Relaxed surfaces of LiCTi3N3 (Pm-3m)

Miller indices refer to the conventional cell with roughly a = 4.2 Å. A slab's termination, or an adsorbate's site, needn't be the most stable one. Unless it was free, the lattice is the bulk crystal's, which may come from another functional.

A (100) slab (3 C, 3 Li, 9 N and 9 Ti atoms), relaxed in r2SCAN with the first 8 atoms held:
24
Lattice="4.2061 0 0 0 4.2061 0 0 0 25.2152" pbc="T T F"
N 0 0 11.556
Ti 2.103 0 11.556
Ti 0 2.103 11.556
C 2.103 2.103 11.556
Li 0 0 13.659
N 2.103 0 13.659
N 0 2.103 13.659
Ti 2.103 2.103 13.659
N 0 0 7.153
C 2.103 2.103 7.36
Ti 2.103 0 7.451
Ti 0 2.103 7.451
N 2.103 0 9.382
N 0 2.103 9.382
Ti 2.103 2.103 9.442
Li 0 0 9.457
N 0 0 15.753
Ti 2.103 0 15.802
Ti 0 2.103 15.802
C 2.103 2.103 15.803
Li 0 0 17.848
N 2.103 0 17.808
N 0 2.103 17.808
Ti 2.103 2.103 17.87
